Relaxed structures: amorphous SiO2/HfO2 with an oxide layer of 50% Mo and 50% Sr

Each slab has the added oxide between SiO2 below and HfO2 above. Learned potentials melted, quenched and relaxed it. DFT then relaxed only its middle, for up to 12 steps.

A slab (Hf24Mo4O112Si24Sr4), relaxed in r2SCAN:
168
Lattice="10.5 0 0 0 10.5 0 0 0 30" pbc="T T F"
O 0.204 5.249 5.231
O 2.096 7.242 5.365
O 9.776 2.42 5.486
O 7.091 1.838 5.632
O 10 7.893 5.587
O 7.37 8.236 5.57
O 4.869 7.239 5.701
O 8.949 10.359 5.696
Si 0.604 6.722 5.852
Si 8.625 1.405 6.118
Si 10.411 3.842 6.068
O 4.255 3.054 6.237
Si 3.409 7.758 6.209
Si 8.78 8.806 6.168
O 3.461 9.398 6.234
Si 6.324 7.329 6.422
Si 5.748 2.313 6.519
O 7.015 5.874 6.612
O 1.421 3.504 6.651
O 5.224 0.851 7.041
O 9.135 4.276 6.981
O 2.651 1.291 7.228
Si 2.862 2.906 7.158
Si 3.783 0.12 7.265
O 6.499 3.457 7.391
Si 7.624 4.631 7.435
O 0.657 6.54 7.469
O 3.221 7.095 7.688
O 8.755 1.414 7.761
O 8.639 8.682 7.817
O 6.136 8.044 7.886
Si 1.826 6.92 8.511
O 3.176 3.6 8.616
O 3.758 9.966 8.726
Si 7.291 8.768 8.776
O 7.843 4.937 8.999
O 7.026 10.352 9.024
Si 8.21 0.917 9.154
O 1.701 8.372 9.215
O 1.98 5.856 9.682
Si 3.185 8.876 9.799
O 9.499 0.336 9.947
O 7.512 2.092 10.004
O 10.168 4.836 10.098
Si 3.057 3.138 10.185
O 7.4 8.125 10.197
O 2.612 1.587 10.318
O 4.192 7.768 10.264
Si 8.612 5.062 10.456
Si 1.071 5.166 10.798
O 4.471 3.478 10.918
O 1.917 3.837 11.118
O 2.726 9.632 11.178
O 8.539 6.387 11.422
Si 9.683 0.087 11.53
Si 2.245 0.592 11.55
Si 7.719 2.392 11.566
O 8.283 3.888 11.56
Si 8.069 7.942 11.651
O 9.29 9.048 11.863
O 0.664 0.55 11.97
O 0.882 6.034 12.147
O 8.569 1.136 12.219
O 6.311 2.339 12.413
Si 5.189 3.595 12.368
Sr 4.809 7.082 12.35
O 3.186 0.997 12.804
O 5.856 4.962 12.78
O 6.958 8.241 12.762
O 4.156 3.292 13.605
Sr 6.486 10.414 13.746
Mo 1.222 6.644 13.901
O 2.891 7.179 13.938
Si 3.451 1.919 14.095
O 0.113 7.875 14.429
O 8.37 2.845 14.73
O 2.022 2.24 14.783
O 8.63 0.1 14.909
O 4.512 1.176 15.073
O 0.92 5.416 15.082
Sr 6.421 4.345 15.314
O 5.581 6.619 15.726
Mo 8.86 1.562 15.795
O 5.529 9.441 15.828
O 2.092 10.311 15.9
Si 1.659 1.376 16.114
O 0.096 1.634 16.45
Sr 9.778 6.791 16.699
Hf 3.912 10.415 16.694
Mo 5.748 7.897 16.861
O 7.627 1.546 17.039
O 7.867 5.12 17.019
O 7.501 8.266 17.058
O 2.755 1.77 17.244
O 2.926 4.896 17.197
O 3.883 8.42 17.405
O 0.586 5.517 18.442
O 0.698 7.843 18.609
O 3.919 0.093 18.717
Mo 2.241 4.923 18.737
O 5.895 7.2 18.661
O 9.021 3.193 18.833
O 1.265 3.19 18.927
O 6.469 3.176 18.896
Hf 7.828 4.826 18.931
O 6.522 10.287 18.95
O 9.043 10.275 18.853
O 8.667 6.808 18.983
O 1.415 10.445 19.038
Hf 2.4 8.647 19.117
Hf 7.866 1.493 19.215
Hf 7.841 8.642 19.261
Hf 2.583 1.669 19.376
O 3.596 3.673 19.542
O 3.213 6.432 19.496
Hf 10.372 6.781 20.306
Hf 10.371 3.362 20.437
Hf 5.168 10.329 20.422
Hf 10.42 10.282 20.43
Hf 5.268 3.211 20.474
Hf 5 6.948 20.46
O 3.959 8.683 20.523
O 9.168 5.02 20.594
O 9.283 1.525 20.682
O 6.147 5.147 20.677
O 9.26 8.562 20.717
O 4.066 1.519 20.76
O 6.578 1.537 20.888
O 1.28 1.597 20.946
O 1.238 5.079 20.884
O 1.322 8.537 20.918
O 6.487 8.492 20.873
O 0.106 3.313 22.551
O 5.355 3.314 22.556
O 0.105 6.82 22.553
O 5.356 6.813 22.552
O 0.107 10.315 22.554
O 5.355 10.314 22.555
O 2.634 3.317 22.75
O 7.882 3.311 22.75
O 2.633 6.819 22.745
O 2.634 10.319 22.748
O 7.883 6.815 22.751
O 7.884 10.312 22.753
Hf 1.52 1.567 23.036
Hf 6.768 1.561 23.04
Hf 1.52 5.069 23.033
Hf 6.769 5.063 23.038
Hf 1.517 8.569 23.034
Hf 6.769 8.564 23.039
Hf 4.105 3.316 24.141
Hf 9.356 3.313 24.137
Hf 4.103 6.817 24.136
Hf 9.356 6.816 24.139
Hf 4.103 10.315 24.14
Hf 9.357 10.313 24.141
O 0.151 1.567 24.509
O 5.4 1.564 24.513
O 0.152 5.068 24.506
O 5.402 5.068 24.512
O 0.147 8.569 24.509
O 5.394 8.564 24.507
O 2.958 1.568 24.565
O 8.209 1.564 24.567
O 2.959 5.069 24.56
O 8.211 5.063 24.562
O 2.953 8.568 24.564
O 8.204 8.565 24.572

A slab (Hf24Mo4O112Si24Sr4), relaxed in r2SCAN:
168
Lattice="10.5 0 0 0 10.5 0 0 0 30" pbc="T T F"
O 7.592 0.254 5.379
O 5.003 0.852 5.369
O 8.409 8.034 5.384
O 10.147 10.115 5.605
O 2.281 0.068 5.655
O 4.732 4.597 5.819
O 7.334 5.437 5.756
O 6.743 2.852 5.925
Si 8.635 9.6 5.907
Si 6.46 1.243 6.039
O 3.147 2.494 6.122
O 2.041 4.934 6.093
Si 3.574 0.929 6.168
O 9.927 5.965 6.189
Si 8.407 6.592 6.215
Si 6.264 4.363 6.374
Si 3.355 4.049 6.507
Si 0.918 10.482 6.553
Si 0.693 5.272 6.96
O 0.814 1.424 7.276
O 8.428 9.501 7.516
O 3.861 0.274 7.643
O 6.341 0.931 7.632
O 0.218 3.897 7.625
O 7.872 6.981 7.707
O 5.873 8.886 7.823
O 0.94 9.397 7.757
O 6.105 4.55 8.006
O 3.555 4.084 8.133
O 1.153 6.205 8.188
Si 7.405 8.448 8.211
Si 5.293 10.36 8.284
Si 0.314 2.493 8.366
O 9.287 2.164 8.759
Si 4.897 4.13 9.047
Si 0.693 9.548 9.345
O 9.694 10.131 9.648
O 1.306 2.611 9.655
Si 0.864 6.493 9.764
O 7.493 8.541 9.802
O 5.62 2.935 9.92
O 5.039 10.331 9.875
Si 9.085 1.095 9.997
O 1.065 8.14 9.985
O 1.662 0.119 10.091
O 4.482 5.218 10.146
O 9.759 6.387 10.204
O 7.541 1.131 10.392
Si 1.236 1.5 10.829
O 1.76 5.812 10.836
Si 6.493 2.195 11.076
O 5.461 7.382 11.055
O 10.118 1.529 11.246
Si 6.852 8.194 11.232
Si 5.13 5.85 11.458
Si 5.092 10.376 11.5
O 6.528 5.133 11.72
Si 9.343 6.484 11.76
O 5.38 1.396 11.939
O 8.008 7.402 12.018
O 6.359 9.514 12.01
O 3.674 9.904 12.149
O 2.105 1.61 12.186
O 7.475 2.9 12.174
O 9.063 4.995 12.327
Sr 2.293 7.599 12.273
Si 7.585 4.437 12.712
O 4.193 5.817 12.761
O 10.392 7.282 12.753
Si 2.493 0.193 13
O 1.156 9.852 13.098
Sr 10.112 1.476 13.888
O 8.933 9.819 13.943
O 7.311 4.66 14.252
Si 4.244 6.402 14.342
Mo 9.736 8.319 14.257
O 5.599 7.327 14.419
O 3.139 0.497 14.456
O 2.803 7.006 14.538
O 8.562 7.179 14.905
O 1.631 2.579 15.098
O 4.729 5.292 15.439
Hf 6.82 6.138 15.525
O 0.345 8.587 15.534
O 0.138 5.125 15.861
Mo 2.93 1.464 16.042
O 9.642 2.577 15.983
O 5.942 10.412 16.004
O 4.275 2.583 16.108
Mo 0.52 3.566 16.511
O 3.999 8.266 16.651
Sr 1.832 7.028 16.826
O 6.948 7.865 16.924
Mo 5.508 9.039 16.954
O 2.392 4.46 17.056
O 6.573 5.063 17.148
O 3.464 0.298 17.333
O 1.522 1.674 17.27
Hf 4.502 4.318 17.273
Sr 7.193 1.247 18.139
O 0.287 3.703 18.313
O 5.704 3.241 18.556
O 3.867 5.708 18.638
O 5.725 9.557 18.672
O 8.766 9.817 18.679
O 8.817 6.28 18.839
O 8.376 3.1 18.892
O 3.249 2.857 18.989
Hf 7.805 8.02 19.02
Hf 2.25 0.833 19.119
O 1.152 6.418 19.136
Hf 2.039 4.599 19.222
Hf 7.221 4.739 19.167
O 6.271 6.631 19.264
O 1.248 9.651 19.262
O 0.587 1.506 19.946
Hf 10.028 10.091 20.199
O 5.927 1.173 20.307
Hf 9.698 2.928 20.339
Hf 4.748 2.79 20.383
Hf 10.137 6.22 20.41
Hf 4.703 6.287 20.436
O 0.588 4.425 20.683
O 5.83 4.545 20.674
O 9.49 8.152 20.655
O 6.974 8.562 20.685
O 3.423 1.011 20.793
O 4.09 8.211 20.82
Hf 5.456 9.793 20.833
O 8.78 1.148 20.887
O 3.305 4.723 20.879
O 8.579 4.753 20.855
O 1.653 2.934 22.471
O 6.902 2.937 22.481
O 1.65 6.438 22.475
O 6.897 6.44 22.487
O 1.649 9.929 22.471
O 6.896 9.933 22.483
O 4.182 2.933 22.672
O 9.429 2.935 22.676
O 4.18 6.434 22.669
O 9.426 6.435 22.675
O 4.178 9.931 22.677
O 9.425 9.931 22.68
Hf 3.068 1.182 22.954
Hf 8.316 1.183 22.965
Hf 3.066 4.683 22.953
Hf 8.314 4.684 22.968
Hf 3.063 8.181 22.956
Hf 8.31 8.183 22.97
Hf 0.406 2.931 24.059
Hf 5.651 2.932 24.065
Hf 0.401 6.432 24.061
Hf 5.646 6.432 24.069
Hf 0.405 9.929 24.06
Hf 5.65 9.931 24.069
O 1.699 1.179 24.424
O 6.946 1.185 24.436
O 1.7 4.678 24.428
O 6.946 4.68 24.443
O 1.699 8.185 24.434
O 6.946 8.187 24.448
O 4.504 1.184 24.488
O 9.759 1.183 24.488
O 4.503 4.685 24.485
O 9.758 4.685 24.49
O 4.503 8.179 24.488
O 9.757 8.18 24.492

A slab (Hf24Mo4O112Si24Sr4), relaxed in r2SCAN:
168
Lattice="10.5 0 0 0 10.5 0 0 0 30" pbc="T T F"
O 1.678 7.81 5.181
O 2.26 10.498 5.413
O 1.025 2.388 5.623
O 9.948 6.637 5.646
O 1.518 5.007 5.678
O 4.038 8.484 5.832
Si 2.509 8.99 5.938
O 7.526 5.428 5.951
Si 1.042 6.544 5.962
Si 2.102 1.363 6.288
O 3.497 2.172 6.278
O 5.216 6.1 6.313
O 5.687 0.768 6.438
O 5.747 3.474 6.353
Si 0.705 3.779 6.398
O 9.637 4.157 6.371
Si 9.001 5.64 6.5
Si 6.244 4.941 6.799
Si 4.938 7.596 6.841
Si 4.978 2.168 6.893
O 6.199 8.6 7.113
O 2.074 9.091 7.491
O 1.365 6.654 7.561
Si 6.011 10.142 7.58
O 1.629 1.094 7.837
O 0.963 3.523 8
O 8.922 6.267 7.992
O 7.383 0.137 8.247
O 4.189 7.248 8.209
O 9.574 1.588 8.296
O 6.573 4.87 8.406
O 4.911 2.234 8.536
Si 1.471 7.997 8.486
Si 0.591 2.062 8.64
O 4.709 10.22 8.605
O 10.448 8.305 8.913
Si 8.236 1.189 9.115
Si 6.063 3.421 9.152
Si 4.109 8.633 9.185
O 7.403 2.555 9.26
Si 9.251 7.191 9.307
O 2.561 8.34 9.711
O 7.926 8.026 9.808
O 0.871 1.894 10.206
O 5.202 8.213 10.271
O 9.777 6.22 10.52
O 8.742 0.693 10.58
O 5.692 3.964 10.637
Si 6.702 8.524 10.768
O 6.593 10.106 11.121
O 10.307 3.758 11.571
O 4.592 1.921 11.668
Si 0.602 2.339 11.743
Si 7.66 0.621 11.803
Si 5.751 3.002 11.928
Si 10.052 5.327 11.871
O 7.148 2.175 11.998
O 6.81 7.735 12.153
O 3.289 10.393 12.313
O 2.132 2.436 12.369
O 1.336 8.487 12.395
O 0.972 5.771 12.594
Si 3.401 1.507 12.656
O 10.309 1.438 12.773
O 8.733 5.346 12.842
O 4.307 7.762 13.226
O 7.997 0.126 13.285
Mo 2.753 8.874 13.26
O 5.557 3.664 13.403
Si 5.941 7.732 13.507
Sr 8.743 2.92 14.107
O 9.164 7.586 14.131
Sr 10.112 9.713 14.058
O 3.932 1.708 14.203
Si 8.298 6.279 14.208
O 6.638 6.503 14.271
Mo 1.648 5.595 14.366
O 6.076 9.121 14.354
O 3.205 4.804 14.53
O 1.931 7.342 14.633
Si 5.138 2.726 14.691
O 0.369 4.279 14.691
O 2.276 9.8 14.666
O 6.494 1.779 14.829
Mo 6.97 10.497 15.273
O 8.527 5.262 15.437
O 8.579 0.084 15.844
O 4.81 3.393 16.085
O 1.579 5.541 16.455
O 9.069 2.887 16.632
Hf 10.072 4.649 16.596
O 7.899 8.153 16.637
O 5.925 10.438 16.629
Sr 3.379 10.299 16.809
O 1.964 2.847 17.009
Hf 3.228 4.35 16.96
O 9.748 6.479 17.63
Mo 8.431 7.617 18.159
O 10.251 4.149 18.518
O 3.678 5.878 18.462
Sr 1.562 7.452 18.525
O 3.783 8.622 18.461
O 1.638 10.37 18.465
Hf 8.707 2.509 18.594
O 6.922 3.675 18.645
O 3.736 3.43 18.704
O 7.074 6.344 18.685
O 3.84 1.002 18.808
O 7.123 1.147 18.836
Hf 1.907 1.99 18.869
O 6.997 8.736 19.036
O 9.639 8.766 18.959
O 10.396 1.51 19.064
Hf 5.289 7.554 19.224
Hf 5.426 2.333 19.258
Hf 3.33 9.928 20.208
Hf 0.199 10.23 20.155
O 1.759 3.526 20.267
Hf 3.466 4.802 20.289
Hf 7.152 4.873 20.283
Hf 6.952 10.246 20.337
Hf 10.497 4.691 20.428
O 8.734 3.498 20.463
O 1.704 8.833 20.507
O 1.723 6.001 20.637
O 5.124 8.938 20.63
O 5.319 3.718 20.659
O 8.882 6.071 20.718
O 5.239 6.196 20.712
O 8.8 0.372 20.794
O 1.879 0.921 20.785
O 5.4 1.006 20.794
O 0.047 4.958 22.437
O 3.545 4.956 22.434
O 7.047 4.956 22.435
O 0.047 10.212 22.421
O 3.547 10.206 22.423
O 7.044 10.209 22.423
O 0.046 2.237 22.619
O 3.546 2.233 22.617
O 7.046 2.233 22.621
O 0.047 7.483 22.617
O 3.547 7.48 22.628
O 7.047 7.481 22.627
Hf 1.795 1.118 22.905
Hf 5.295 1.117 22.903
Hf 8.796 1.119 22.904
Hf 1.796 6.366 22.918
Hf 5.296 6.366 22.919
Hf 8.797 6.365 22.919
Hf 0.047 3.699 24.017
Hf 3.546 3.699 24.013
Hf 7.046 3.699 24.015
Hf 0.047 8.954 24.004
Hf 3.547 8.955 24.01
Hf 7.047 8.955 24.009
O 1.796 2.549 24.436
O 5.295 2.55 24.433
O 8.796 2.55 24.437
O 1.797 4.992 24.39
O 5.295 4.992 24.388
O 8.795 4.992 24.391
O 1.792 7.805 24.439
O 5.297 7.805 24.442
O 8.8 7.806 24.439
O 1.795 10.245 24.375
O 5.294 10.246 24.377
O 8.793 10.245 24.373

A slab (Hf24Mo4O112Si24Sr4), relaxed in r2SCAN:
168
Lattice="10.5 0 0 0 10.5 0 0 0 30" pbc="T T F"
O 5.72 2.302 5.235
O 0.426 2.668 5.17
O 3.056 2.138 5.293
O 8.345 2.953 5.323
O 6.562 4.777 5.801
Si 6.883 3.196 5.931
Si 9.728 3.36 6.031
Si 4.426 1.811 6.083
Si 1.737 2.535 6.126
O 4.343 6.039 6.125
O 10.031 4.957 6.156
O 3.531 8.483 6.204
O 1.696 6.511 6.304
O 4.562 0.267 6.46
Si 3.181 6.99 6.705
Si 5.746 5.693 6.85
O 1.871 3.975 6.895
Si 0.891 5.282 6.996
O 1.403 1.349 7.202
O 6.633 6.939 7.338
Si 4.098 9.515 7.326
O 4.299 2.592 7.506
O 6.863 2.815 7.525
O 9.836 2.84 7.585
O 9.449 0.381 8.06
Si 0.095 1.511 8.158
O 5.412 4.876 8.211
O 5.341 8.984 8.215
Si 5.512 3.273 8.325
O 3.284 7.019 8.34
O 7.892 8.933 8.387
O 0.522 5.616 8.534
Si 6.588 8.017 8.542
O 2.936 9.624 8.478
Si 8.663 10.057 9.185
O 1.036 8.014 9.307
Si 2.616 8.268 9.278
O 0.236 1.891 9.726
Si 0.224 6.668 9.727
O 7.488 0.373 9.909
O 5.526 2.875 9.889
O 6.307 7.336 9.967
O 9.217 6.589 10.095
O 4.916 0.207 10.314
O 9.696 9.601 10.331
O 2.515 1.112 10.475
O 3.054 8.848 10.792
Si 6.369 0.085 11.033
Sr 9.222 4.348 10.992
Si 3.492 10.447 10.989
Si 1.157 1.776 11.077
O 1.065 6.152 11.108
Si 6.012 2.837 11.473
Si 6.138 7.538 11.573
O 1.183 3.179 11.803
O 7.039 3.976 11.768
O 6.304 9.175 11.816
Si 10.132 9.761 11.862
O 6.587 1.379 11.955
O 0.54 0.594 12.056
O 4.806 6.949 12.215
O 7.469 6.936 12.282
O 4.578 2.769 12.364
O 0.418 8.434 12.361
Sr 3.147 4.805 12.475
O 3.598 0.214 12.629
Si 0.675 6.838 12.571
O 8.834 9.96 12.789
O 9.793 6.042 13.055
Si 4.076 1.616 13.465
O 1.905 6.608 13.533
Si 8.352 6.636 13.562
Sr 3.557 8.371 13.808
O 5.302 1.002 14.326
O 2.917 2.251 14.351
Si 8.744 9.529 14.353
O 7.561 5.554 14.509
O 8.611 7.922 14.477
O 4.618 4.955 14.652
O 10.175 9.942 15.01
O 7.437 10.196 14.961
O 5.471 7.507 15.2
Sr 0.83 1.689 15.343
Mo 5.914 5.854 15.347
O 8.091 2.17 15.581
Mo 6.624 1.287 15.673
O 2.059 9.328 15.828
O 5.532 2.749 16.198
O 10.338 7.692 16.718
Mo 0.556 9.223 16.721
O 6.123 5.508 17.081
O 6.301 0.4 17.185
Hf 3.868 3.002 17.222
O 10.026 0.203 17.334
O 2.503 1.538 17.303
O 2.74 4.612 17.263
O 1.315 9.297 18.564
O 4.536 1.687 18.86
O 4.58 4.17 18.913
O 0.886 6.693 18.936
O 4.313 6.728 18.912
O 7.818 1.673 18.999
O 7.923 4.139 19.049
O 0.682 4.186 19.049
Hf 2.576 5.531 19.047
O 7.935 6.675 18.965
O 4.377 9.646 18.978
O 7.832 9.566 19.006
Hf 2.695 0.467 19.072
Hf 6.122 0.319 19.217
Hf 9.43 0.439 19.232
Hf 6.081 5.703 19.158
O 0.773 1.25 19.399
Hf 9.679 5.661 19.375
Mo 7.848 3.009 20.434
Hf 0.99 8.231 20.403
Hf 4.313 8.221 20.423
Hf 0.923 2.906 20.512
Hf 4.44 2.994 20.517
Hf 7.884 8.187 20.451
O 2.759 1.871 20.61
O 6.101 7.15 20.626
O 2.62 7.102 20.704
O 9.692 7.133 20.744
O 6.271 1.939 20.77
O 9.393 2.013 20.784
O 2.679 4.364 20.81
O 9.721 9.66 20.81
O 6.247 4.412 20.895
O 2.565 9.66 20.866
O 6.126 9.659 20.927
O 9.46 4.421 20.972
O 0.88 3.266 22.57
O 4.382 3.266 22.567
O 7.89 3.264 22.57
O 0.88 8.517 22.559
O 4.381 8.518 22.56
O 7.885 8.513 22.562
O 0.88 0.544 22.754
O 4.384 0.544 22.756
O 7.883 0.541 22.751
O 0.878 5.791 22.762
O 4.38 5.79 22.763
O 7.882 5.79 22.762
Hf 2.63 9.93 23.04
Hf 6.132 9.927 23.043
Hf 9.631 9.924 23.04
Hf 2.628 4.676 23.052
Hf 6.131 4.678 23.054
Hf 9.63 4.673 23.057
Hf 0.88 2.009 24.149
Hf 4.383 2.013 24.149
Hf 7.884 2.006 24.149
Hf 0.879 7.265 24.146
Hf 4.378 7.266 24.146
Hf 7.881 7.263 24.148
O 2.632 3.303 24.524
O 6.13 3.304 24.523
O 9.631 3.301 24.532
O 2.627 8.557 24.512
O 6.127 8.558 24.518
O 9.631 8.556 24.518
O 2.631 0.862 24.568
O 6.135 0.862 24.572
O 9.629 0.857 24.57
O 2.628 6.116 24.576
O 6.13 6.118 24.576
O 9.628 6.114 24.579

A slab (Hf24Mo4O112Si24Sr4), relaxed in r2SCAN:
168
Lattice="10.5 0 0 0 10.5 0 0 0 30" pbc="T T F"
O 8.34 2.939 5.153
O 9.342 5.638 5.393
O 2.795 9.296 5.584
O 4.373 0.968 5.742
O 0.24 7.899 5.717
O 0.444 3.66 5.752
Si 9.357 4.074 5.839
O 2.63 5.498 5.858
O 7.881 7.636 6.114
O 5.598 9.187 6.164
O 5.832 3.13 6.282
Si 9.432 7.019 6.261
Si 4.148 9.952 6.289
O 2.979 3.093 6.358
Si 1.805 4.212 6.483
O 5.072 6.774 6.451
Si 1.552 8.604 6.456
Si 4.413 2.364 6.59
Si 7.42 2.819 6.562
Si 6.339 7.835 6.728
Si 3.541 6.37 6.906
O 8.438 3.956 7.238
O 2.469 7.542 7.321
O 0.802 9.751 7.32
O 7.462 1.465 7.495
O 9.897 6.681 7.801
O 1.189 4.68 7.94
O 3.784 10.035 7.881
O 4.423 2.023 8.178
O 3.766 5.393 8.181
O 6.7 7.83 8.305
O 9.77 1.144 8.546
Si 0.62 0.262 8.559
O 1.883 1.278 8.56
Si 3.447 0.871 8.743
Si 0.252 5.694 8.801
Si 8.202 1.289 8.95
O 5.881 5.66 9.597
O 7.744 2.631 9.746
O 9.713 4.823 9.705
Si 4.301 5.355 9.679
Si 6.591 7.136 9.757
O 1.063 6.538 9.92
O 0.732 9.83 9.883
O 7.94 0.07 9.999
O 3.775 0.603 10.294
O 3.54 4.061 10.397
O 8.032 6.752 10.361
O 5.859 8.193 10.7
Si 8.855 5.481 10.907
O 3.818 6.337 10.933
Si 7.448 2.883 11.322
Si 0.848 6.635 11.542
Si 0.746 9.672 11.492
Si 8.267 0.111 11.629
O 5.873 2.893 11.65
O 8.021 4.358 11.702
Si 3.221 5.013 11.715
Si 3.529 0.359 11.875
O 1.113 8.157 11.941
O 9.855 6.172 11.992
O 9.76 10.08 11.977
O 1.936 0.076 12.131
O 8.194 1.672 12.098
Si 5.855 8.747 12.247
O 1.798 5.518 12.269
O 4.486 9.661 12.379
O 7.156 9.743 12.371
O 3.788 1.725 12.726
Si 4.888 2.912 12.949
O 4.032 4.36 12.946
O 5.995 7.584 13.307
O 5.654 2.842 14.308
Sr 8.142 6.647 14.553
Sr 4.395 6.456 14.72
O 10.269 7.908 14.705
O 0.005 3.65 15.071
O 10.014 0.147 15.155
Sr 1.434 1.634 15.444
O 6.369 5.488 15.486
O 2.299 9.834 15.676
Mo 9.838 9.089 15.906
Hf 6.03 3.714 16.107
O 7.982 3.103 16.181
O 8.129 8.702 16.218
O 3.922 4.445 16.271
O 2.368 6.917 16.296
O 4.533 8.45 16.325
Mo 9.614 3.787 16.567
O 9.154 5.476 16.613
O 5.377 1.634 16.745
Mo 2.838 8.636 16.815
O 10.415 2.1 17.255
O 0.419 8.908 17.375
O 2.837 1.757 17.476
Hf 2.665 5.276 17.536
O 0.837 4.58 17.673
Sr 6.274 8.902 18
Mo 4.41 1.995 18.155
O 5.897 3.619 18.209
O 2.973 9.147 18.5
O 3.798 6.408 18.796
O 3.589 3.753 18.948
O 9.077 3.62 18.973
O 6.532 6.706 18.963
O 4.621 0.501 19.098
O 1.287 6.92 19.052
O 9.11 10.38 19.066
Hf 10.347 1.637 19.188
O 9.31 7.002 19.27
Hf 5.363 5.185 19.412
Hf 0.032 5.255 19.534
Hf 0.114 8.712 19.512
O 1.207 0.253 19.617
O 0.966 3.104 19.954
O 6.884 1.706 20.408
O 6.902 8.859 20.36
Hf 2.981 10.27 20.549
Hf 2.747 7.007 20.588
Hf 7.812 7.003 20.572
Hf 7.924 0.006 20.71
Hf 7.968 3.361 20.661
Hf 2.659 3.56 20.777
O 6.781 5.005 20.806
O 1.556 5.329 20.902
O 1.575 8.661 20.887
O 3.538 1.714 21.087
O 9.36 1.721 21.094
O 4.097 5.211 21.109
O 9.289 5.156 21.146
O 4.069 8.638 21.093
O 9.332 8.745 21.149
O 2.872 3.449 22.78
O 8.123 3.449 22.771
O 2.873 6.948 22.782
O 8.124 6.948 22.771
O 8.123 10.45 22.771
O 2.872 10.45 22.782
O 0.15 3.446 22.971
O 5.398 3.444 22.976
O 0.151 6.946 22.969
O 5.398 6.943 22.974
O 0.149 10.444 22.972
O 5.398 10.444 22.976
Hf 4.285 1.695 23.268
Hf 9.537 1.695 23.256
Hf 4.285 5.194 23.267
Hf 9.537 5.195 23.256
Hf 4.286 8.694 23.266
Hf 9.537 8.694 23.255
Hf 1.62 3.444 24.364
Hf 6.874 3.443 24.358
Hf 1.619 6.944 24.363
Hf 6.874 6.943 24.357
Hf 1.62 10.443 24.364
Hf 6.874 10.443 24.358
O 2.914 1.698 24.74
O 8.167 1.697 24.728
O 2.914 5.195 24.739
O 8.167 5.196 24.726
O 2.915 8.697 24.738
O 8.166 8.696 24.725
O 0.473 1.694 24.784
O 5.727 1.694 24.789
O 0.473 5.196 24.785
O 5.727 5.194 24.789
O 0.472 8.693 24.786
O 5.726 8.693 24.789
